Relaxed structures from a DFT study of the (102)[010] symmetric tilt grain boundary in C11b WSi2

They can include metastable forms and reference structures, such as a clean host or a free molecule. Learned potentials proposed many of the starting structures, and made any amorphous part.

One form of the boundary (80 Si and 40 W atoms), relaxed in r2SCAN:
120
Lattice="6.4232 0 0 3.2116 10.1072 0 0 0 25.6471" pbc="T T T"
Si 3.212 1.012 0.012
Si 6.423 1.011 0.014
W 4.808 9.095 0.417
W 8.038 9.095 0.417
Si 3.212 7.08 0.886
Si 6.423 7.063 0.855
Si 4.822 5.058 1.281
Si 8.025 5.058 1.281
W 3.212 3.029 1.674
W 6.423 3.059 1.672
Si 1.578 0.991 2.078
Si 4.845 0.991 2.078
Si 6.423 9.156 2.335
Si 3.212 9.068 2.656
W 4.809 7.03 2.896
W 8.037 7.03 2.896
Si 3.212 5.042 3.367
Si 6.423 5.138 3.469
Si 1.601 3.04 3.728
Si 4.822 3.04 3.728
W 3.212 1.054 4.043
W 6.423 1.11 4.042
Si 6.423 8.42 4.498
Si 3.212 6.984 4.899
Si 3.212 3.04 5.598
Si 6.423 3.04 5.607
W 1.606 5.014 5.603
W 4.817 5.014 5.603
Si 4.817 10.03 5.603
Si 8.029 10.03 5.603
Si 6.423 6.984 6.306
Si 3.212 8.42 6.708
W 3.212 1.11 7.163
W 6.423 1.054 7.163
Si 1.61 3.04 7.477
Si 4.813 3.04 7.477
Si 3.212 5.138 7.736
Si 6.423 5.042 7.838
W 4.826 7.03 8.309
W 8.021 7.03 8.309
Si 6.423 9.068 8.549
Si 3.212 9.156 8.87
Si 1.634 0.991 9.127
Si 4.789 0.991 9.127
W 6.423 3.029 9.531
W 3.212 3.059 9.533
Si 1.61 5.058 9.924
Si 4.813 5.058 9.924
Si 6.423 7.08 10.319
Si 3.212 7.063 10.35
W 4.826 9.095 10.788
W 8.02 9.095 10.788
Si 3.212 1.011 11.192
Si 6.423 1.012 11.193
Si 1.602 3.05 11.591
Si 4.822 3.05 11.591
W 3.212 5.054 12.014
W 6.423 5.054 12.014
Si 4.822 7.057 12.438
Si 8.025 7.057 12.438
Si 3.212 9.096 12.837
Si 6.423 9.095 12.835
W 1.597 1.012 13.24
W 4.826 1.012 13.24
Si 3.212 3.045 13.679
Si 6.423 3.027 13.71
Si 1.61 5.049 14.105
Si 4.813 5.049 14.105
W 3.212 7.048 14.496
W 6.423 7.078 14.498
Si 4.789 9.116 14.901
Si 8.057 9.116 14.901
Si 3.212 0.951 15.158
Si 6.423 1.039 15.48
W 1.597 3.077 15.72
W 4.826 3.077 15.72
Si 6.423 5.065 16.191
Si 3.212 4.969 16.293
Si 4.813 7.068 16.551
Si 8.033 7.068 16.551
W 3.212 8.997 16.866
W 6.423 9.053 16.866
Si 3.212 1.687 17.321
Si 6.423 3.124 17.723
Si 1.606 0.077 18.426
Si 4.817 0.077 18.426
W 4.817 5.093 18.426
W 8.029 5.093 18.426
Si 3.212 7.067 18.431
Si 6.423 7.067 18.422
Si 3.212 3.124 19.13
Si 6.423 1.687 19.531
W 6.423 8.997 19.987
W 3.212 9.053 19.986
Si 4.822 7.068 20.301
Si 8.025 7.068 20.301
Si 6.423 4.969 20.559
Si 3.212 5.065 20.662
W 1.614 3.077 21.132
W 4.809 3.077 21.132
Si 3.212 1.039 21.373
Si 6.423 0.951 21.694
Si 4.845 9.116 21.951
Si 8.001 9.116 21.951
W 6.423 7.048 22.357
W 3.212 7.078 22.355
Si 4.822 5.049 22.747
Si 8.025 5.049 22.747
Si 3.212 3.027 23.143
Si 6.423 3.045 23.174
W 1.615 1.012 23.612
W 4.808 1.012 23.612
Si 3.212 9.095 24.017
Si 6.423 9.096 24.015
Si 4.813 7.057 24.414
Si 8.033 7.057 24.414
W 3.212 5.054 24.838
W 6.423 5.054 24.838
Si 1.61 3.05 25.262
Si 4.813 3.05 25.262

One form of the boundary (40 Si and 20 W atoms), relaxed in r2SCAN:
60
Lattice="3.2116 0 0 0 10.1072 0 0 0 25.5996" pbc="T T T"
Si 0 2.016 0.224
W 1.606 0.025 0.63
Si 0 8.131 1.072
Si 1.606 6.078 1.508
W 0 4.048 1.907
Si 1.606 2.042 2.335
Si 0 0.024 2.761
W 1.606 8.14 3.108
Si 0 6.07 3.515
Si 1.606 4.042 4.077
W 0 2.006 4.329
Si 1.606 0.112 4.946
Si 0 8.151 5.162
W 1.606 6.202 5.427
Si 0 4.921 6.82
Si 0 2.388 6.899
Si 1.606 8.056 7.041
W 0 9.968 7.06
Si 1.606 3.437 8.193
W 1.606 6.011 8.56
Si 0 8.043 8.901
Si 1.606 0.055 9.137
W 0 1.996 9.711
Si 1.606 4.089 10.341
Si 0 6.042 10.555
W 1.606 8.069 10.954
Si 0 10.083 11.321
Si 1.606 1.981 11.769
W 0 4.032 12.265
Si 1.606 6.067 12.664
Si 0 8.091 13.024
W 1.606 10.082 13.43
Si 0 1.976 13.871
Si 1.606 4.03 14.308
W 0 6.059 14.706
Si 1.606 8.065 15.135
Si 0 10.083 15.561
W 1.606 1.967 15.908
Si 0 4.037 16.315
Si 1.606 6.065 16.877
W 0 8.101 17.128
Si 1.606 9.996 17.746
Si 0 1.956 17.962
W 1.606 3.905 18.226
Si 0 5.186 19.62
Si 0 7.719 19.699
Si 1.606 2.051 19.84
W 0 0.139 19.859
Si 1.606 6.67 20.993
W 1.606 4.097 21.36
Si 0 2.064 21.701
Si 1.606 10.052 21.937
W 0 8.112 22.51
Si 1.606 6.019 23.141
Si 0 4.066 23.355
W 1.606 2.038 23.754
Si 0 0.024 24.121
Si 1.606 8.126 24.569
W 0 6.075 25.064
Si 1.606 4.041 25.463

One form of the boundary (40 Si and 20 W atoms), relaxed in r2SCAN:
60
Lattice="3.2116 0 0 0 10.1072 0 0 0 25.6162" pbc="T T T"
Si 0 2.006 0.193
W 1.606 0.013 0.621
Si 0 8.106 1.043
Si 1.606 6.053 1.472
W 0 4.029 1.88
Si 1.606 2.035 2.306
Si 0 0.018 2.696
W 1.606 8.112 3.083
Si 0 6.04 3.494
Si 1.606 4.029 4.035
W 0 1.962 4.376
Si 1.606 10.092 4.796
Si 0 8.098 5.14
W 1.606 6.18 5.419
Si 1.606 1.913 6.409
Si 0 4.896 6.834
Si 1.606 8.061 7.013
W 0 10.042 6.988
Si 1.606 3.375 8.15
W 1.606 6.03 8.524
Si 0 8.053 8.877
Si 1.606 0.095 9.128
W 0 2.003 9.745
Si 1.606 4.083 10.297
Si 0 6.043 10.526
W 1.606 8.076 10.924
Si 0 10.09 11.306
Si 1.606 1.992 11.759
W 0 4.049 12.241
Si 1.606 6.077 12.633
Si 0 8.102 13.001
W 1.606 10.094 13.429
Si 0 2.001 13.851
Si 1.606 4.054 14.28
W 0 6.078 14.688
Si 1.606 8.072 15.114
Si 0 10.09 15.504
W 1.606 1.995 15.891
Si 0 4.067 16.303
Si 1.606 6.078 16.844
W 0 8.145 17.184
Si 1.606 0.015 17.604
Si 0 2.009 17.948
W 1.606 3.928 18.227
Si 1.606 8.194 19.217
Si 0 5.211 19.642
W 0 0.066 19.796
Si 1.606 2.047 19.821
Si 1.606 6.732 20.958
W 1.606 4.077 21.332
Si 0 2.054 21.686
Si 1.606 10.013 21.936
W 0 8.104 22.553
Si 1.606 6.024 23.105
Si 0 4.064 23.334
W 1.606 2.032 23.732
Si 0 0.017 24.114
Si 1.606 8.115 24.567
W 0 6.059 25.05
Si 1.606 4.03 25.441

One form of the boundary (40 Si and 20 W atoms), relaxed in r2SCAN:
60
Lattice="3.2116 0 0 0 10.1072 0 0 0 25.5526" pbc="T T T"
Si 1.606 3.058 0.155
Si 0 1.015 0.562
W 1.606 9.093 0.962
Si 0 7.076 1.446
Si 1.606 5.075 1.849
W 0 3.064 2.222
Si 1.606 1.01 2.59
Si 0 9.058 3.084
W 1.606 7.09 3.487
Si 0 5.143 4.024
Si 1.606 3.048 4.269
W 0 1.06 4.537
Si 1.606 9.215 4.985
Si 0 2.956 6.136
W 1.606 4.98 6.151
Si 0 7.038 6.358
Si 1.606 9.201 7.269
W 0 1.04 7.724
Si 1.606 3.021 7.995
Si 0 5.084 8.27
W 1.606 7.073 8.729
Si 0 9.058 9.199
Si 1.606 0.995 9.674
W 0 3.047 10.047
Si 1.606 5.059 10.422
Si 0 7.067 10.819
W 1.606 9.076 11.301
Si 0 1 11.708
Si 1.606 3.041 12.111
W 0 5.049 12.514
Si 1.606 7.049 12.932
Si 0 9.092 13.339
W 1.606 1.015 13.738
Si 0 3.031 14.223
Si 1.606 5.032 14.625
W 0 7.043 14.998
Si 1.606 9.097 15.367
Si 0 1.049 15.861
W 1.606 3.017 16.264
Si 0 4.965 16.8
Si 1.606 7.059 17.045
W 0 9.047 17.313
Si 1.606 0.892 17.761
W 1.606 5.127 18.927
Si 0 7.151 18.912
Si 0 3.07 19.135
Si 1.606 0.907 20.045
W 0 9.067 20.5
Si 1.606 7.086 20.772
Si 0 5.023 21.047
W 1.606 3.034 21.505
Si 0 1.049 21.975
Si 1.606 9.112 22.45
W 0 7.06 22.823
Si 1.606 5.048 23.198
Si 0 3.041 23.595
W 1.606 1.031 24.077
Si 0 9.107 24.485
Si 1.606 7.066 24.887
W 0 5.059 25.29

The cleaved cell (40 Si and 20 W atoms), relaxed in r2SCAN:
60
Lattice="3.2116 0 0 0 10.1072 0 0 0 38.5996" pbc="T T F"
Si 0.002 4.093 6.986
W 1.608 6.017 7.431
Si 0.002 8.02 7.694
Si 1.608 0.097 8.202
W 0.002 2.043 8.618
Si 1.608 4.015 8.935
Si 0.002 6.043 9.373
W 1.608 8.115 9.767
Si 0.002 0.004 10.208
Si 1.608 2.023 10.612
W 0.002 4.054 11.058
Si 1.608 6.068 11.462
Si 0.002 8.099 11.855
W 1.608 10.092 12.284
Si 0.002 2.002 12.696
Si 1.608 4.042 13.094
W 0.002 6.069 13.513
Si 1.608 8.072 13.962
Si 0.002 10.094 14.393
W 1.608 1.982 14.728
Si 0.002 4.052 15.123
Si 1.608 6.076 15.692
W 0.002 8.111 15.955
Si 1.608 10.008 16.575
Si 0.002 1.97 16.78
W 1.608 3.92 17.038
Si 0.002 5.2 18.437
Si 0.002 7.735 18.522
W 0.002 0.158 18.682
Si 1.608 2.071 18.661
Si 1.608 6.686 19.811
W 1.608 4.115 20.181
Si 0.002 2.084 20.521
Si 1.608 10.071 20.761
W 0.002 8.133 21.333
Si 1.608 6.038 21.961
Si 0.002 4.086 22.173
W 1.608 2.055 22.575
Si 0.002 0.045 22.94
Si 1.608 8.145 23.384
W 0.002 6.1 23.888
Si 1.608 4.063 24.272
Si 0.002 2.037 24.639
W 1.608 0.035 25.068
Si 0.002 8.13 25.497
Si 1.608 6.087 25.932
W 0.002 4.061 26.312
Si 1.608 2.055 26.742
Si 0.002 0.025 27.135
W 1.608 8.118 27.539
Si 0.002 6.092 28
Si 1.608 4.07 28.395
W 0.002 2.073 28.826
Si 1.608 0.002 29.222
Si 0.002 8.081 29.668
W 1.608 6.106 29.988
Si 0.002 4.157 30.398
Si 1.608 1.979 30.904
W 0.002 10.083 31.165
Si 1.608 8.161 31.614
